Relaxed point defects in Bi4GeS7 (P-3m1)

Each is one defect in a periodic cell, named by the atoms that it adds and removes. Nearby atoms may have rearranged, and its site needn't be the most stable one. Unless it was free, the lattice is the bulk crystal's, which may come from another functional.

Zr in place of one Bi atom (Bi27Ge7S49Zr, charge +1), loosely relaxed in r2SCAN+rVV10:
84
Lattice="7.9677 6.9002 0 9.9596 -3.4501 0 1.9919 3.4501 -21.8948" pbc="T T T"
Ge 11.905 0.014 -21.86
Ge 13.928 3.385 -21.877
Ge 10.017 3.462 -21.871
Ge 7.967 6.901 -21.862
S 7.988 4.604 -20.404
S 15.938 4.577 -20.403
S 13.927 8.038 -20.371
S 9.948 8.063 -20.423
S 10.163 1.243 -20.28
S 11.954 4.368 -20.285
S 3.799 4.7 -20.284
Zr 11.968 2.292 -18.651
Bi 3.997 2.309 -18.497
Bi 7.975 2.285 -18.517
Bi 5.972 5.731 -18.519
Bi 9.976 5.731 -18.498
Bi 13.933 5.734 -18.512
Bi 17.922 5.76 -18.504
S 11.937 0.163 -17.188
S 10.093 3.349 -17.203
S 13.812 3.342 -17.193
S 6.007 3.433 -17.057
S 7.979 6.879 -17.073
S 11.958 6.912 -17.057
S 15.921 6.875 -17.065
S 5.973 1.163 -14.275
S 9.955 1.164 -14.284
S 13.943 1.162 -14.288
S 7.972 4.608 -14.286
S 11.948 4.613 -14.288
S 15.925 4.605 -14.29
S 9.955 8.074 -14.285
Bi 3.978 2.308 -12.819
Bi 7.966 2.303 -12.816
Bi 11.949 2.303 -12.827
Bi 13.939 5.749 -12.82
Bi 5.974 5.751 -12.825
Bi 9.957 5.756 -12.824
Bi 17.918 5.754 -12.824
S 7.965 -0.001 -10.944
S 11.946 0 -10.949
S 13.941 3.449 -10.947
S 5.974 3.451 -10.944
S 9.962 3.452 -10.946
S 7.966 6.9 -10.946
S 11.949 6.899 -10.944
Bi 1.991 1.149 -9.078
Bi 5.976 1.147 -9.076
Bi 9.96 1.145 -9.076
Bi 13.941 1.146 -9.077
Bi 7.967 4.596 -9.076
Bi 11.952 4.594 -9.074
Bi 15.934 4.596 -9.077
S 9.956 -1.163 -7.613
S 3.983 2.288 -7.615
S 7.968 2.286 -7.615
S 11.95 2.285 -7.608
S 5.975 5.735 -7.614
S 9.958 5.741 -7.613
S 13.944 5.738 -7.611
S 3.99 0.03 -4.837
S 7.979 0.033 -4.834
S 11.953 0.007 -4.834
S 5.982 3.46 -4.839
S 9.947 3.479 -4.844
S 13.956 3.464 -4.843
S 7.953 6.923 -4.831
Bi 2.001 1.181 -3.394
Bi 5.978 1.173 -3.381
Bi 9.934 1.157 -3.392
Bi 13.951 1.15 -3.39
Bi 7.96 4.602 -3.391
Bi 11.954 4.607 -3.42
Bi 15.949 4.592 -3.397
S 9.966 -1.121 -1.489
S 3.97 2.293 -1.475
S 7.997 2.307 -1.469
S 12.008 2.328 -1.45
S 15.921 2.339 -1.467
S 5.936 -1.128 -1.437
S 9.976 5.71 -1.441
Ge 4.138 -0.062 -0.058
Ge 13.83 3.324 -0.059
Ge 9.92 3.609 -0.048

Zr in place of one Bi atom (Bi27Ge7S49Zr, charge -1), loosely relaxed in r2SCAN+rVV10:
84
Lattice="7.9677 6.9002 0 9.9596 -3.4501 0 1.9919 3.4501 -21.8948" pbc="T T T"
Ge 10.015 3.388 -21.873
Ge 11.938 -0.005 -21.798
Ge 8.031 6.852 -21.828
S 12.074 4.2 -20.658
S 8.125 4.637 -20.452
S 15.84 4.533 -20.441
S 9.989 8.063 -20.393
S 10.145 1.34 -20.309
S 3.761 4.68 -20.298
S 13.885 7.979 -20.334
Zr 11.932 2.411 -18.725
Bi 7.948 2.28 -18.467
Bi 6.05 5.835 -18.509
Bi 17.761 5.8 -18.45
Bi 3.933 2.388 -18.429
Bi 13.485 5.711 -18.416
Bi 10.335 5.699 -18.288
S 11.873 0.227 -17.246
S 13.791 3.291 -17.233
S 10.112 3.303 -17.146
S 6.013 3.504 -17.048
S 15.952 7.023 -16.999
S 7.75 7.084 -16.984
S 11.921 7.198 -16.699
S 9.953 1.194 -14.264
S 13.935 1.177 -14.276
S 7.974 4.648 -14.277
S 11.947 4.653 -14.273
S 15.892 4.653 -14.261
S 9.923 8.119 -14.254
S 5.991 1.213 -14.245
Bi 3.974 2.333 -12.805
Bi 7.97 2.34 -12.809
Bi 11.942 2.329 -12.831
Bi 5.963 5.784 -12.833
Bi 9.947 5.791 -12.819
Bi 13.93 5.785 -12.798
Bi 17.903 5.785 -12.808
S 7.959 6.918 -10.952
S 7.947 0.037 -10.926
S 11.937 0.029 -10.95
S 5.963 3.477 -10.943
S 9.977 3.49 -10.94
S 13.947 3.475 -10.948
S 11.937 6.93 -10.931
Bi 1.99 1.167 -9.081
Bi 5.971 1.167 -9.065
Bi 9.957 1.17 -9.069
Bi 13.939 1.164 -9.072
Bi 7.966 4.616 -9.076
Bi 11.952 4.619 -9.068
Bi 15.934 4.619 -9.077
S 9.961 -1.142 -7.63
S 3.969 2.311 -7.618
S 7.962 2.311 -7.62
S 11.945 2.308 -7.619
S 5.973 5.753 -7.627
S 9.955 5.758 -7.625
S 13.955 5.755 -7.614
S 4.019 -0.018 -4.883
S 8.094 -0.024 -4.883
S 7.979 6.901 -4.857
S 11.981 -0.01 -4.832
S 9.942 3.447 -4.841
S 13.946 3.406 -4.847
S 5.992 3.466 -4.839
Bi 6.011 1.143 -3.401
Bi 9.945 1.111 -3.39
Bi 13.987 1.138 -3.35
Bi 2.037 1.15 -3.429
Bi 11.964 4.575 -3.411
Bi 15.993 4.555 -3.41
Bi 7.97 4.568 -3.35
S 9.979 -1.23 -1.608
S 4.136 2.146 -1.6
S 7.993 2.322 -1.553
S 5.909 -1.147 -1.513
S 12.038 2.341 -1.484
S 15.91 2.331 -1.515
S 9.981 5.714 -1.449
Ge 4.264 -0.03 -0.095
Ge 11.896 -0.195 -0.009
Ge 13.763 3.235 -0.015
Ge 9.934 3.684 -0.001

Zr in place of one Bi atom (Bi27Ge7S49Zr, atomic moments summing to 0.6 μB), loosely relaxed in r2SCAN+rVV10:
84
Lattice="7.9677 6.9002 0 9.9596 -3.4501 0 1.9919 3.4501 -21.8948" pbc="T T T"
Ge 11.912 0.014 -21.87
Ge 13.931 3.381 -21.874
Ge 10.013 3.455 -21.873
Ge 7.961 6.891 -21.868
S 7.975 4.601 -20.405
S 15.942 4.585 -20.404
S 13.929 8.041 -20.379
S 9.965 8.057 -20.432
S 10.178 1.242 -20.302
S 11.952 4.366 -20.307
S 3.796 4.705 -20.301
Zr 11.975 2.293 -18.666
Bi 3.991 2.301 -18.536
Bi 7.987 2.275 -18.55
Bi 5.968 5.718 -18.546
Bi 9.974 5.733 -18.546
Bi 13.928 5.729 -18.547
Bi 17.923 5.754 -18.543
S 11.946 0.168 -17.216
S 13.799 3.349 -17.208
S 10.109 3.364 -17.231
S 6.02 3.429 -17.097
S 7.987 6.877 -17.11
S 11.956 6.921 -17.092
S 15.925 6.862 -17.099
S 5.974 1.164 -14.289
S 9.952 1.164 -14.297
S 13.943 1.161 -14.297
S 7.975 4.609 -14.297
S 11.947 4.615 -14.298
S 15.924 4.607 -14.3
S 9.954 8.074 -14.297
Bi 3.979 2.305 -12.827
Bi 7.965 2.303 -12.825
Bi 11.947 2.303 -12.837
Bi 5.976 5.75 -12.833
Bi 9.956 5.758 -12.83
Bi 13.938 5.753 -12.829
Bi 17.919 5.754 -12.832
S 11.947 0.001 -10.952
S 7.964 0 -10.946
S 13.94 3.448 -10.949
S 5.973 3.451 -10.946
S 9.962 3.451 -10.949
S 7.965 6.9 -10.948
S 11.95 6.899 -10.946
Bi 1.993 1.147 -9.072
Bi 5.974 1.147 -9.069
Bi 9.959 1.146 -9.07
Bi 13.942 1.144 -9.069
Bi 7.968 4.596 -9.07
Bi 11.949 4.598 -9.067
Bi 15.936 4.597 -9.07
S 9.959 -1.165 -7.606
S 3.98 2.287 -7.604
S 7.966 2.286 -7.607
S 11.949 2.286 -7.603
S 5.975 5.734 -7.607
S 9.956 5.742 -7.603
S 13.945 5.737 -7.603
S 3.989 0.029 -4.798
S 7.98 0.035 -4.798
S 11.944 0.014 -4.798
S 5.985 3.454 -4.809
S 9.936 3.487 -4.811
S 13.953 3.46 -4.808
S 7.935 6.926 -4.798
Bi 1.997 1.182 -3.368
Bi 9.939 1.166 -3.355
Bi 13.955 1.154 -3.361
Bi 7.958 4.609 -3.352
Bi 11.956 4.609 -3.388
Bi 15.948 4.603 -3.354
Bi 5.982 1.173 -3.34
S 9.963 -1.116 -1.472
S 3.969 2.29 -1.461
S 7.988 2.316 -1.454
S 5.923 -1.127 -1.427
S 12.018 2.319 -1.442
S 15.914 2.342 -1.45
S 9.977 5.713 -1.437
Ge 4.123 -0.069 -0.05
Ge 13.84 3.316 -0.044
Ge 9.927 3.606 -0.048

Zr in place of one Bi atom (Bi27Ge7S49Zr, charge +1), relaxed in HSE06:
84
Lattice="7.9677 6.9002 0 9.9596 -3.4501 0 1.9919 3.4501 -21.8948" pbc="T T T"
Ge 13.927 3.376 -21.872
Ge 10.028 3.465 -21.867
Ge 7.964 6.899 -21.864
Ge 11.892 0.014 -21.85
S 7.989 4.604 -20.412
S 15.939 4.574 -20.408
S 13.925 8.039 -20.374
S 9.947 8.069 -20.433
S 10.179 1.247 -20.287
S 11.951 4.352 -20.292
S 3.787 4.711 -20.291
Zr 11.968 2.286 -18.694
Bi 3.99 2.312 -18.526
Bi 7.983 2.287 -18.546
Bi 5.961 5.729 -18.544
Bi 9.979 5.716 -18.523
Bi 13.935 5.724 -18.54
Bi 17.93 5.773 -18.527
S 10.098 3.341 -17.258
S 13.804 3.335 -17.253
S 11.939 0.17 -17.238
S 6.011 3.425 -17.123
S 7.983 6.878 -17.149
S 11.96 6.912 -17.125
S 15.919 6.872 -17.13
S 5.973 1.169 -14.229
S 9.952 1.166 -14.233
S 13.942 1.163 -14.234
S 7.966 4.615 -14.231
S 11.948 4.62 -14.233
S 15.928 4.615 -14.235
S 9.956 8.071 -14.231
Bi 3.979 2.306 -12.801
Bi 7.964 2.303 -12.799
Bi 11.947 2.304 -12.809
Bi 5.97 5.754 -12.805
Bi 9.955 5.755 -12.803
Bi 13.938 5.754 -12.803
Bi 17.922 5.755 -12.804
S 11.946 0.001 -10.953
S 13.94 3.449 -10.951
S 9.962 3.452 -10.951
S 7.965 0 -10.947
S 5.974 3.45 -10.947
S 7.965 6.9 -10.95
S 11.95 6.899 -10.947
Bi 1.991 1.146 -9.101
Bi 5.977 1.146 -9.097
Bi 9.959 1.146 -9.099
Bi 13.944 1.145 -9.098
Bi 7.967 4.596 -9.1
Bi 11.952 4.597 -9.098
Bi 15.935 4.595 -9.1
S 9.957 -1.167 -7.67
S 3.982 2.283 -7.669
S 7.968 2.285 -7.669
S 11.95 2.283 -7.667
S 5.975 5.731 -7.669
S 9.958 5.736 -7.669
S 13.945 5.733 -7.666
S 3.984 0.038 -4.773
S 7.984 0.039 -4.771
S 11.951 0.006 -4.77
S 5.983 3.463 -4.777
S 9.943 3.478 -4.783
S 13.962 3.47 -4.78
S 7.949 6.93 -4.765
Bi 2.004 1.189 -3.363
Bi 9.928 1.156 -3.359
Bi 13.953 1.153 -3.359
Bi 7.963 4.598 -3.359
Bi 11.953 4.608 -3.388
Bi 15.953 4.59 -3.365
Bi 5.975 1.175 -3.35
S 9.967 -1.116 -1.473
S 3.974 2.293 -1.466
S 7.996 2.307 -1.457
S 15.916 2.337 -1.455
S 5.925 -1.125 -1.426
S 12.02 2.334 -1.44
S 9.977 5.699 -1.433
Ge 4.157 -0.073 -0.057
Ge 13.818 3.307 -0.055
Ge 9.916 3.634 -0.046

Zr in place of one Bi atom (Bi27Ge7S49Zr, atomic moments summing to 0.5 μB), relaxed in HSE06:
84
Lattice="7.9677 6.9002 0 9.9596 -3.4501 0 1.9919 3.4501 -21.8948" pbc="T T T"
Ge 11.905 0.015 -21.862
Ge 13.93 3.375 -21.873
Ge 10.023 3.454 -21.869
Ge 7.959 6.884 -21.871
S 7.973 4.603 -20.413
S 15.942 4.581 -20.412
S 13.927 8.042 -20.381
S 9.966 8.059 -20.442
S 10.188 1.247 -20.308
S 11.952 4.354 -20.315
S 3.788 4.714 -20.31
Zr 11.974 2.289 -18.707
Bi 3.985 2.303 -18.568
Bi 7.991 2.278 -18.584
Bi 5.96 5.714 -18.576
Bi 9.975 5.716 -18.572
Bi 13.929 5.716 -18.578
Bi 17.928 5.761 -18.573
S 11.943 0.171 -17.272
S 13.796 3.341 -17.268
S 10.108 3.351 -17.288
S 6.023 3.423 -17.164
S 7.988 6.875 -17.187
S 11.959 6.921 -17.163
S 15.923 6.86 -17.171
S 5.974 1.167 -14.231
S 9.951 1.166 -14.235
S 13.943 1.163 -14.235
S 7.968 4.614 -14.232
S 11.947 4.62 -14.235
S 15.927 4.613 -14.236
S 9.955 8.072 -14.232
Bi 3.979 2.305 -12.803
Bi 7.964 2.303 -12.802
Bi 11.946 2.304 -12.813
Bi 5.972 5.754 -12.808
Bi 9.955 5.755 -12.805
Bi 13.937 5.754 -12.806
Bi 17.922 5.754 -12.808
S 11.947 0.002 -10.955
S 13.94 3.449 -10.953
S 9.962 3.452 -10.953
S 7.965 6.901 -10.951
S 7.964 -0.001 -10.949
S 5.973 3.451 -10.948
S 11.95 6.9 -10.949
Bi 1.992 1.146 -9.101
Bi 5.976 1.146 -9.096
Bi 9.959 1.146 -9.099
Bi 13.944 1.145 -9.097
Bi 7.967 4.597 -9.1
Bi 11.952 4.598 -9.098
Bi 15.936 4.596 -9.099
S 9.958 -1.166 -7.671
S 3.981 2.283 -7.67
S 7.968 2.286 -7.671
S 11.95 2.284 -7.669
S 5.975 5.732 -7.67
S 9.958 5.737 -7.67
S 13.945 5.733 -7.668
S 3.986 0.037 -4.731
S 7.984 0.041 -4.729
S 11.943 0.014 -4.729
S 5.985 3.459 -4.744
S 9.935 3.489 -4.745
S 13.955 3.465 -4.742
S 7.931 6.935 -4.728
Bi 11.958 4.613 -3.352
Bi 2 1.189 -3.333
Bi 5.982 1.179 -3.304
Bi 9.933 1.168 -3.321
Bi 13.957 1.159 -3.325
Bi 7.958 4.606 -3.319
Bi 15.95 4.601 -3.318
S 9.96 -1.112 -1.458
S 3.973 2.291 -1.45
S 5.917 -1.123 -1.417
S 7.987 2.319 -1.444
S 12.03 2.326 -1.43
S 15.91 2.342 -1.438
S 9.977 5.706 -1.425
Ge 4.137 -0.081 -0.054
Ge 13.833 3.297 -0.042
Ge 9.922 3.626 -0.046

Zr in place of one Bi atom (Bi27Ge7S49Zr, charge -1), relaxed in HSE06:
84
Lattice="7.9677 6.9002 0 9.9596 -3.4501 0 1.9919 3.4501 -21.8948" pbc="T T T"
Ge 10.066 3.203 -21.871
Ge 13.918 3.362 -21.819
Ge 15.663 6.589 -21.839
Ge 11.967 7.194 -21.723
S 11.952 4.132 -20.658
S 8.186 4.547 -20.568
S 3.778 4.645 -20.382
S 15.475 4.611 -20.377
S 10.09 1.292 -20.32
S 13.864 7.913 -20.283
S 10.197 8.076 -20.277
Zr 11.925 2.28 -18.851
Bi 3.986 2.408 -18.451
Bi 6.019 5.835 -18.49
Bi 17.77 5.794 -18.464
Bi 8.086 2.367 -18.431
Bi 10.473 5.85 -18.403
Bi 13.552 5.782 -18.35
S 11.842 0.148 -17.308
S 13.747 3.193 -17.306
S 10.244 3.361 -17.254
S 6.116 3.585 -17.063
S 7.701 7.112 -17.013
S 16.133 7.106 -16.991
S 11.916 7.269 -16.709
S 5.979 1.24 -14.19
S 9.953 1.236 -14.195
S 13.918 1.212 -14.22
S 7.966 4.682 -14.213
S 11.935 4.684 -14.213
S 15.883 4.686 -14.202
S 9.908 8.147 -14.193
Bi 3.962 2.371 -12.782
Bi 7.96 2.376 -12.776
Bi 11.933 2.368 -12.791
Bi 5.951 5.816 -12.8
Bi 9.933 5.82 -12.782
Bi 13.922 5.814 -12.773
Bi 17.894 5.819 -12.777
S 7.933 0.07 -10.914
S 11.929 0.056 -10.935
S 5.947 3.508 -10.937
S 9.957 3.523 -10.926
S 13.938 3.511 -10.932
S 7.942 6.954 -10.94
S 11.929 6.965 -10.916
Bi 1.972 1.203 -9.086
Bi 5.957 1.208 -9.079
Bi 9.94 1.207 -9.076
Bi 13.925 1.204 -9.078
Bi 7.95 4.652 -9.082
Bi 11.934 4.653 -9.075
Bi 15.915 4.654 -9.083
S 9.942 -1.107 -7.668
S 3.953 2.347 -7.654
S 7.951 2.344 -7.656
S 11.933 2.337 -7.656
S 15.917 2.341 -7.656
S 9.935 5.781 -7.658
S 13.934 5.792 -7.65
S 3.949 -0.081 -4.862
S 11.913 -0.075 -4.823
S 8.096 -0.045 -4.846
S 9.948 3.315 -4.797
S 13.871 3.365 -4.815
S 5.982 3.461 -4.842
S 8.009 6.897 -4.829
Bi 6.021 1.092 -3.465
Bi 2.011 1.09 -3.441
Bi 9.978 1.051 -3.427
Bi 14.013 1.143 -3.351
Bi 11.967 4.527 -3.375
Bi 16.008 4.494 -3.354
Bi 7.954 4.512 -3.328
S 9.921 -1.415 -1.601
S 5.892 -1.145 -1.615
S 15.906 2.234 -1.622
S 7.851 2.29 -1.596
S 4.241 2.157 -1.519
S 12.058 2.287 -1.484
S 9.896 5.707 -1.422
Ge 6.108 3.158 -0.158
Ge 4.418 0.057 -0.108
Ge 0.148 -0.021 -0.042

Ga in place of one Ge atom (Bi64GaGe15S112, charge -1), relaxed in r2SCAN+rVV10:
192
Lattice="15.9356 0 0 7.9678 13.8007 0 0 0 21.8747" pbc="T T T"
Ge 3.981 0.017 0.004
Ge 5.981 3.457 0.01
Ge 9.965 3.451 0.011
Ge 3.992 6.905 -0.001
Ge 7.973 6.905 0.012
Ge 11.958 6.904 -0.002
Ge 9.968 10.359 -0.001
Ge 19.936 13.797 0.002
S 2.075 1.19 1.511
S 5.979 1.154 1.483
S 9.952 1.154 1.487
S 13.859 1.191 1.514
S 3.991 4.604 1.485
S 7.969 4.599 1.49
S 11.944 4.603 1.485
S 15.934 4.604 1.482
S 5.978 8.036 1.487
S 9.962 8.042 1.484
S 13.946 8.049 1.476
S 17.927 8.049 1.474
S 7.967 11.406 1.518
S 11.956 11.499 1.482
S 15.936 11.499 1.475
S 19.918 11.497 1.48
Bi 3.986 2.299 3.359
Bi 7.97 2.316 3.404
Bi 11.961 2.297 3.357
Bi 15.936 2.296 3.355
Bi 5.994 5.744 3.403
Bi 9.95 5.747 3.404
Bi 13.94 5.755 3.367
Bi 17.939 5.754 3.368
Bi 7.976 9.2 3.358
Bi 11.956 9.194 3.369
Bi 15.944 9.202 3.362
Bi 19.928 9.19 3.368
Bi 9.963 12.654 3.355
Bi 13.957 12.659 3.368
Bi 17.93 12.657 3.368
Bi 21.921 12.654 3.353
S 13.955 3.449 4.815
S 17.913 3.447 4.813
S 9.934 3.461 4.85
S 11.957 6.899 4.834
S 15.936 6.898 4.813
S 19.914 6.9 4.834
S 13.946 10.349 4.813
S 17.931 10.347 4.814
S 9.968 10.356 4.814
S 21.908 10.352 4.811
S 7.968 13.797 4.812
S 11.95 13.787 4.815
S 15.937 13.791 4.834
S 19.923 13.787 4.814
S 5.999 3.46 4.852
S 7.967 6.866 4.854
S 1.995 1.156 7.609
S 5.98 1.155 7.609
S 9.963 1.155 7.609
S 13.949 1.157 7.608
S 3.986 4.604 7.609
S 7.972 4.604 7.614
S 11.958 4.605 7.609
S 15.94 4.606 7.61
S 5.979 8.057 7.608
S 9.964 8.057 7.608
S 13.948 8.058 7.61
S 17.931 8.057 7.61
S 7.972 11.507 7.61
S 11.956 11.505 7.61
S 15.94 11.505 7.612
S 19.923 11.504 7.61
Bi 3.988 2.303 9.06
Bi 7.971 2.306 9.062
Bi 11.955 2.304 9.06
Bi 15.94 2.304 9.062
Bi 5.981 5.754 9.061
Bi 9.963 5.755 9.06
Bi 13.948 5.757 9.062
Bi 17.931 5.755 9.062
Bi 7.972 9.205 9.059
Bi 11.956 9.204 9.062
Bi 15.939 9.204 9.063
Bi 19.923 9.204 9.062
Bi 9.964 12.656 9.061
Bi 13.946 12.656 9.062
Bi 17.933 12.656 9.061
Bi 21.915 12.657 9.06
S 0.002 0.002 10.936
S 3.985 0.001 10.936
S 7.969 0.002 10.936
S 11.953 0.003 10.935
S 1.994 3.452 10.936
S 5.977 3.451 10.934
S 9.962 3.452 10.934
S 13.945 3.453 10.935
S 3.985 6.902 10.935
S 7.969 6.904 10.933
S 11.953 6.902 10.935
S 15.937 6.901 10.938
S 5.977 10.353 10.935
S 9.961 10.352 10.935
S 13.944 10.352 10.937
S 17.929 10.354 10.936
Bi 1.992 1.148 12.81
Bi 5.974 1.149 12.809
Bi 9.96 1.149 12.808
Bi 13.942 1.149 12.81
Bi 3.984 4.601 12.809
Bi 7.967 4.601 12.807
Bi 11.951 4.601 12.808
Bi 15.935 4.6 12.812
Bi 9.959 8.049 12.809
Bi 5.975 8.05 12.808
Bi 13.944 8.05 12.81
Bi 17.926 8.051 12.809
Bi 7.967 11.501 12.809
Bi 11.951 11.5 12.811
Bi 15.935 11.5 12.808
Bi 19.918 11.502 12.81
S 3.984 2.3 14.26
S 7.966 2.3 14.259
S 11.95 2.3 14.26
S 15.935 2.298 14.26
S 5.976 5.748 14.26
S 9.958 5.746 14.26
S 13.942 5.747 14.263
S 17.928 5.748 14.262
S 7.967 9.199 14.26
S 11.95 9.199 14.262
S 15.934 9.2 14.256
S 19.92 9.201 14.261
S 9.958 12.647 14.262
S 13.943 12.649 14.261
S 21.911 12.648 14.262
S 17.926 12.65 14.261
S 7.976 0.015 17.037
S 3.997 6.908 17.036
S 11.954 6.906 17.036
S 15.943 6.94 17.016
S 13.974 10.342 17.02
S 17.913 10.341 17.018
S 0.007 0.009 17.057
S 3.989 0.02 17.056
S 11.962 0.017 17.055
S 13.944 3.447 17.056
S 2.006 3.452 17.056
S 5.984 3.459 17.056
S 9.967 3.457 17.057
S 7.978 6.909 17.056
S 5.996 10.357 17.055
S 9.959 10.355 17.056
Bi 5.985 1.149 18.502
Bi 9.958 1.147 18.503
Bi 1.992 1.152 18.514
Bi 13.948 1.152 18.514
Bi 3.987 4.617 18.501
Bi 7.972 4.605 18.508
Bi 11.956 4.612 18.503
Bi 15.939 4.606 18.51
Bi 5.974 8.054 18.501
Bi 9.973 8.051 18.503
Bi 13.962 8.059 18.466
Bi 17.917 8.064 18.465
Bi 7.977 11.51 18.514
Bi 11.953 11.511 18.514
Bi 15.94 11.491 18.468
Bi 19.927 11.507 18.511
S 3.994 2.312 20.389
S 7.977 2.307 20.394
S 11.958 2.309 20.389
S 15.944 2.4 20.352
S 5.986 5.757 20.395
S 9.967 5.756 20.394
S 13.95 5.762 20.386
S 17.935 5.763 20.385
S 7.977 9.205 20.388
S 11.967 9.205 20.386
S 15.943 9.207 20.38
S 19.92 9.203 20.384
S 10.044 12.611 20.354
S 17.927 12.65 20.385
S 21.839 12.605 20.36
S 13.963 12.651 20.384
Ga 0.013 0.007 21.87
Ge 7.974 0.002 21.871
Ge 13.949 3.45 21.87
Ge 17.93 3.459 21.869
Ge 15.938 6.903 21.858
Ge 5.988 10.364 21.867
Ge 13.95 10.357 21.861
Ge 17.933 10.352 21.858

Ga in place of one Ge atom (Bi64GaGe15S112, charge +1), relaxed in r2SCAN+rVV10:
192
Lattice="15.9356 0 0 7.9678 13.8007 0 0 0 21.8747" pbc="T T T"
Ge 11.966 0.003 0.005
Ge 2.001 3.463 -0.001
Ge 3.992 6.906 -0.001
Ge 11.958 6.903 -0.002
Ge 15.941 6.912 0.011
Ge 13.955 10.347 0.011
Ge 9.958 10.357 0.007
Ge 17.925 10.351 0.015
S 1.851 1.064 1.374
S 14.08 1.064 1.375
S 7.969 11.646 1.382
S 5.986 1.147 1.481
S 9.955 1.145 1.481
S 3.983 4.606 1.477
S 7.968 4.599 1.472
S 11.948 4.605 1.478
S 15.943 4.601 1.474
S 5.97 8.04 1.482
S 17.924 8.05 1.485
S 9.964 8.051 1.475
S 13.947 8.051 1.482
S 11.948 11.498 1.473
S 15.938 11.497 1.485
S 19.919 11.506 1.476
Bi 7.975 2.279 3.335
Bi 5.964 5.763 3.337
Bi 9.984 5.767 3.335
Bi 4.013 2.315 3.388
Bi 11.935 2.31 3.39
Bi 15.94 2.293 3.373
Bi 13.951 5.756 3.375
Bi 17.931 5.759 3.379
Bi 7.972 9.177 3.392
Bi 11.962 9.201 3.377
Bi 15.939 9.202 3.389
Bi 19.913 9.202 3.377
Bi 13.953 12.642 3.377
Bi 17.927 12.644 3.378
Bi 9.962 12.657 3.376
Bi 21.917 12.653 3.381
S 3.987 0.013 4.812
S 7.966 0.005 4.818
S 11.952 0.005 4.817
S 2 3.437 4.809
S 5.951 3.43 4.813
S 9.989 3.445 4.804
S 13.931 3.442 4.811
S 3.992 6.902 4.821
S 7.965 6.924 4.81
S 11.951 6.896 4.818
S 15.933 6.897 4.831
S 5.982 10.34 4.818
S 9.949 10.344 4.815
S 13.939 10.348 4.832
S 17.928 10.348 4.835
S 7.968 13.798 4.828
S 1.998 1.156 7.615
S 5.983 1.152 7.61
S 9.962 1.152 7.61
S 13.947 1.156 7.614
S 3.99 4.605 7.609
S 7.972 4.603 7.589
S 11.956 4.605 7.611
S 15.941 4.604 7.611
S 5.978 8.052 7.609
S 9.966 8.053 7.61
S 13.946 8.054 7.611
S 17.934 8.055 7.611
S 7.973 11.504 7.617
S 11.958 11.503 7.612
S 15.941 11.506 7.613
S 19.923 11.503 7.612
Bi 3.991 2.306 9.063
Bi 7.972 2.306 9.057
Bi 11.954 2.305 9.064
Bi 15.94 2.305 9.065
Bi 5.981 5.753 9.057
Bi 9.964 5.753 9.058
Bi 13.948 5.755 9.063
Bi 17.933 5.755 9.063
Bi 7.972 9.204 9.063
Bi 11.957 9.205 9.064
Bi 15.94 9.206 9.062
Bi 19.923 9.205 9.064
Bi 9.966 12.656 9.065
Bi 13.949 12.655 9.065
Bi 17.932 12.655 9.066
Bi 21.915 12.656 9.065
S 0.001 0.001 10.935
S 3.987 0.002 10.934
S 7.97 0.001 10.935
S 11.951 0.001 10.936
S 1.995 3.453 10.936
S 5.98 3.453 10.934
S 9.958 3.452 10.934
S 13.944 3.452 10.935
S 3.985 6.902 10.934
S 7.969 6.898 10.932
S 11.953 6.901 10.935
S 15.937 6.905 10.937
S 5.975 10.351 10.934
S 9.962 10.351 10.935
S 13.948 10.351 10.936
S 17.926 10.351 10.935
Bi 1.991 1.148 12.805
Bi 5.974 1.149 12.804
Bi 9.957 1.15 12.805
Bi 13.94 1.148 12.805
Bi 3.983 4.6 12.805
Bi 7.966 4.598 12.807
Bi 11.95 4.599 12.806
Bi 15.934 4.6 12.806
Bi 5.973 8.048 12.806
Bi 9.959 8.048 12.806
Bi 13.942 8.05 12.812
Bi 17.924 8.051 12.812
Bi 7.965 11.498 12.804
Bi 11.952 11.499 12.805
Bi 15.934 11.497 12.811
Bi 19.915 11.498 12.806
S 3.984 2.301 14.258
S 7.965 2.297 14.258
S 11.949 2.3 14.259
S 15.934 2.3 14.253
S 5.972 5.748 14.26
S 9.96 5.749 14.26
S 13.94 5.751 14.261
S 17.928 5.751 14.261
S 7.965 9.199 14.259
S 11.95 9.199 14.26
S 15.933 9.199 14.281
S 19.916 9.198 14.26
S 9.958 12.647 14.256
S 21.908 12.647 14.256
S 13.945 12.651 14.26
S 17.922 12.651 14.259
S 0.01 0.008 17.039
S 5.986 3.455 17.034
S 9.971 3.454 17.038
S 3.986 6.904 17.049
S 7.977 6.907 17.041
S 7.979 -0.001 17.052
S 13.963 3.457 17.055
S 17.929 3.465 17.051
S 11.96 6.908 17.051
S 15.948 6.879 17.059
S 9.983 10.363 17.057
S 13.922 10.361 17.063
S 17.962 10.372 17.06
S 21.91 10.365 17.059
S 11.961 13.798 17.053
S 19.923 13.79 17.056
Bi 1.996 1.154 18.488
Bi 5.987 1.162 18.492
Bi 9.962 1.16 18.493
Bi 13.953 1.15 18.492
Bi 4 4.603 18.491
Bi 7.974 4.602 18.483
Bi 11.95 4.603 18.493
Bi 15.942 4.629 18.478
Bi 5.98 8.047 18.493
Bi 9.962 8.048 18.494
Bi 13.931 8.039 18.532
Bi 17.953 8.044 18.533
Bi 7.975 11.511 18.493
Bi 11.98 11.494 18.481
Bi 15.939 11.527 18.537
Bi 19.901 11.489 18.482
S 3.993 2.302 20.395
S 7.975 2.306 20.387
S 11.964 2.307 20.395
S 5.986 5.754 20.387
S 9.967 5.754 20.386
S 13.946 5.755 20.394
S 17.942 5.756 20.391
S 7.967 9.207 20.396
S 11.965 9.197 20.393
S 15.944 9.206 20.398
S 19.925 9.197 20.391
S 13.96 12.66 20.389
S 17.924 12.654 20.389
S 15.939 2.153 20.487
S 9.828 12.74 20.493
S 22.058 12.732 20.496
Ga 0.006 0.004 21.863
Ge 3.985 0.005 21.87
Ge 7.976 0.002 21.872
Ge 5.99 3.454 21.857
Ge 9.962 3.46 21.858
Ge 13.955 3.451 21.865
Ge 7.97 6.896 21.86
Ge 5.988 10.359 21.87
